Relaxed structures: P3121 Se(10-10) on Pm-3m KMgF3(110)

4 cells of Se(10-10) on 4 of KMgF3(110), with [1-21-3] along [1-11]; the film is strained by +3.4% and −1.6% in the plane and −0.8% along its normal. The learned potential PET-MAD placed the film on the substrate, for up to three pairs of terminations. DFT then relaxed up to 6 Å on each side of the interface, with the rest of the substrate held and the rest of the film rigid, and the same atoms of each slab alone.

The interface (F84K28Mg28Se72), relaxed in r2SCAN+rVV10:
212
Lattice="3.95 5.5861 0 -11.85 5.5861 0 0 0 56" pbc="T T F"
F -5.925 4.186 7.13
F -1.975 4.186 7.13
F 1.975 4.186 7.13
F -5.925 9.772 7.13
K -7.899 5.454 8.132
K -3.949 5.454 8.132
K 0.001 5.454 8.132
K -7.899 11.04 8.132
F -3.95 2.564 8.315
F 0 2.564 8.315
F -7.9 8.15 8.315
F -3.95 8.15 8.315
Mg -5.924 2.843 8.425
Mg -1.974 2.843 8.425
Mg 1.976 2.843 8.425
Mg -5.924 8.429 8.425
F -1.976 1.271 9.607
F -9.876 6.857 9.607
F -5.926 6.857 9.607
F -1.976 6.857 9.607
F -5.927 4.09 9.871
F -1.977 4.09 9.871
F 1.973 4.09 9.871
F -5.927 9.676 9.871
Mg -9.874 5.579 11.139
Mg -5.924 5.579 11.139
Mg -1.974 5.579 11.139
Mg 1.976 5.579 11.139
F 0 0.011 11.153
K -3.95 2.759 11.181
K 0 2.759 11.181
F -7.899 5.598 11.153
F -3.949 5.598 11.153
F 0 5.598 11.153
K -7.9 8.346 11.181
K -3.95 8.346 11.181
F -1.975 1.397 12.557
F -5.925 4.19 12.557
F -1.975 4.19 12.557
F 1.975 4.19 12.557
F -9.875 6.983 12.557
F -5.925 6.983 12.557
F -1.975 6.983 12.557
F -5.925 9.776 12.557
K 0 0 13.953
Mg -5.925 2.793 13.953
F -3.95 2.793 13.953
Mg -1.975 2.793 13.953
F 0 2.793 13.953
Mg 1.975 2.793 13.953
K -7.9 5.586 13.953
K -3.95 5.586 13.953
K 0 5.586 13.953
F -7.9 8.379 13.953
Mg -5.925 8.379 13.953
F -3.95 8.379 13.953
F -1.975 1.397 15.35
F -5.925 4.19 15.35
F -1.975 4.19 15.35
F 1.975 4.19 15.35
F -9.875 6.983 15.35
F -5.925 6.983 15.35
F -1.975 6.983 15.35
F -5.925 9.776 15.35
F 0 0 16.746
K -3.95 2.793 16.746
K 0 2.793 16.746
Mg -9.875 5.586 16.746
F -7.9 5.586 16.746
Mg -5.925 5.586 16.746
F -3.95 5.586 16.746
Mg -1.975 5.586 16.746
F 0 5.586 16.746
Mg 1.975 5.586 16.746
K -7.9 8.379 16.746
K -3.95 8.379 16.746
F -1.975 1.397 18.143
F -5.925 4.19 18.143
F -1.975 4.19 18.143
F 1.975 4.19 18.143
F -9.875 6.983 18.143
F -5.925 6.983 18.143
F -1.975 6.983 18.143
F -5.925 9.776 18.143
K 0 0 19.539
Mg -5.925 2.793 19.539
F -3.95 2.793 19.539
Mg -1.975 2.793 19.539
F 0 2.793 19.539
Mg 1.975 2.793 19.539
K -7.9 5.586 19.539
K -3.95 5.586 19.539
K 0 5.586 19.539
F -7.9 8.379 19.539
Mg -5.925 8.379 19.539
F -3.95 8.379 19.539
F -5.922 4.226 20.904
F -1.974 4.221 20.909
F 1.974 4.227 20.898
F -5.922 9.812 20.9
F -1.976 1.427 20.99
F -9.872 7.014 20.988
F -5.923 7.016 20.992
F -1.971 7.013 20.991
K -3.943 2.768 22.318
K 0.004 2.766 22.322
K -7.895 8.348 22.323
K -3.95 8.355 22.322
F 0.004 0.012 22.357
Mg -9.869 5.576 22.36
F -7.893 5.591 22.36
Mg -5.92 5.582 22.367
F -3.947 5.597 22.358
Mg -1.975 5.577 22.363
F 0.001 5.591 22.365
Mg 1.979 5.573 22.362
F 1.987 4.05 23.588
F -5.913 4.065 23.601
F -1.98 4.074 23.622
F -5.926 9.644 23.593
F -1.971 1.266 23.907
F -9.861 6.849 23.902
F -1.973 6.845 23.913
F -5.915 6.853 23.923
Mg -5.918 2.841 25.07
Mg -1.966 2.841 25.09
Mg 1.993 2.835 25.084
Mg -5.923 8.455 25.099
F -3.941 2.58 25.198
F 0.011 2.611 25.169
F -7.887 8.155 25.21
F -3.946 8.181 25.187
K -7.872 5.476 25.345
K -0.009 5.467 25.299
K -7.88 11.103 25.302
K -3.952 5.477 25.359
F -5.923 4.205 26.329
F 2.024 4.282 26.261
F -5.938 9.897 26.292
F -1.955 4.215 26.362
Se -9.615 6.77 28.309
Se -4.668 7.97 28.53
Se -3.711 3.984 28.595
Se 1.156 5.299 28.623
Se -1.432 1.571 29.245
Se -8.326 8.564 29.166
Se -7.412 4.298 29.269
Se -2.417 5.794 29.437
Se -11.21 6.18 29.984
Se -6.37 7.536 30.118
Se -5.375 3.449 30.218
Se -0.411 4.827 30.34
Se -3.171 1.72 32.198
Se 1.771 3.073 32.186
Se -9.1 4.463 32.189
Se -4.17 5.886 32.19
Se 3.062 4.912 32.989
Se -7.816 6.298 33.023
Se -1.891 3.542 33.069
Se -2.876 7.712 33.051
Se 0.141 2.551 33.871
Se -5.784 5.344 33.871
Se -0.846 6.74 33.871
Se -6.771 9.533 33.871
Se -3.657 3.736 35.88
Se 1.28 5.132 35.88
Se -9.582 6.529 35.88
Se -4.644 7.925 35.88
Se -1.372 1.388 36.698
Se -7.297 4.181 36.698
Se -2.36 5.577 36.698
Se -8.285 8.371 36.698
Se -5.29 3.249 37.576
Se -0.353 4.646 37.576
Se -11.215 6.042 37.576
Se -6.277 7.439 37.576
Se -3.163 1.641 39.584
Se 1.774 3.038 39.584
Se -9.088 4.434 39.584
Se -4.151 5.831 39.584
Se -1.866 3.483 40.403
Se 3.071 4.879 40.403
Se -7.791 6.276 40.403
Se -2.854 7.672 40.403
Se 0.141 2.551 41.28
Se -5.784 5.344 41.28
Se -0.846 6.74 41.28
Se -6.771 9.533 41.28
Se -3.657 3.736 43.288
Se 1.28 5.132 43.288
Se -9.582 6.529 43.288
Se -4.644 7.925 43.288
Se -1.372 1.388 44.107
Se -7.297 4.181 44.107
Se -2.36 5.577 44.107
Se -8.285 8.371 44.107
Se -5.279 3.244 44.961
Se -0.341 4.641 44.961
Se -11.204 6.037 44.961
Se -6.266 7.434 44.961
Se -3.062 1.541 47.098
Se 1.875 2.938 47.098
Se -8.987 4.334 47.098
Se -4.05 5.731 47.098
Se -1.786 3.338 48.023
Se 3.151 4.735 48.023
Se -7.711 6.131 48.023
Se -2.774 7.528 48.023
Se 0.253 2.43 48.774
Se -5.672 5.223 48.774
Se -0.735 6.619 48.774
Se -6.66 9.412 48.774

The strained slab of P3121 Se(10-10) alone (Se72), relaxed in r2SCAN+rVV10:
72
Lattice="3.95 5.5861 0 -11.85 5.5861 0 0 0 33.6" pbc="T T F"
Se -3.736 3.929 6.646
Se 1.201 5.325 6.644
Se -9.661 6.721 6.645
Se -4.724 8.117 6.645
Se -1.437 1.532 7.471
Se -7.363 4.325 7.471
Se -2.425 5.723 7.472
Se -8.35 8.514 7.471
Se -5.323 3.37 8.323
Se -0.385 4.766 8.323
Se -11.248 6.162 8.323
Se -6.311 7.558 8.323
Se -3.122 1.662 10.415
Se 1.815 3.058 10.415
Se -9.047 4.455 10.415
Se -4.11 5.852 10.415
Se -1.83 3.491 11.252
Se 3.107 4.888 11.252
Se -7.755 6.284 11.252
Se -2.817 7.681 11.252
Se 0.201 2.523 12.106
Se -5.724 5.316 12.106
Se -0.787 6.713 12.106
Se -6.712 9.506 12.106
Se -3.597 3.708 14.114
Se 1.34 5.105 14.114
Se -9.522 6.501 14.114
Se -4.585 7.898 14.114
Se -1.312 1.36 14.932
Se -7.237 4.153 14.932
Se -2.3 5.55 14.932
Se -8.225 8.343 14.932
Se -5.23 3.221 15.81
Se -0.293 4.618 15.81
Se -11.155 6.014 15.81
Se -6.218 7.411 15.81
Se -3.104 1.613 17.818
Se 1.834 3.01 17.818
Se -9.029 4.406 17.818
Se -4.091 5.803 17.818
Se -1.806 3.455 18.637
Se 3.131 4.852 18.637
Se -7.731 6.248 18.637
Se -2.794 7.645 18.637
Se 0.201 2.523 19.514
Se -5.724 5.316 19.514
Se -0.787 6.713 19.514
Se -6.712 9.506 19.514
Se -3.597 3.708 21.523
Se 1.34 5.105 21.523
Se -9.522 6.501 21.523
Se -4.585 7.898 21.523
Se -1.312 1.36 22.341
Se -7.237 4.153 22.341
Se -2.3 5.55 22.341
Se -8.225 8.343 22.341
Se -5.219 3.217 23.195
Se -0.282 4.613 23.195
Se -11.144 6.01 23.195
Se -6.207 7.406 23.195
Se -3.003 1.514 25.332
Se 1.935 2.91 25.332
Se -8.928 4.307 25.332
Se -3.99 5.703 25.332
Se -1.726 3.311 26.257
Se 3.211 4.707 26.257
Se -7.651 6.104 26.257
Se -2.714 7.5 26.257
Se 0.313 2.402 27.008
Se -5.612 5.195 27.008
Se -0.675 6.592 27.008
Se -6.6 9.385 27.008
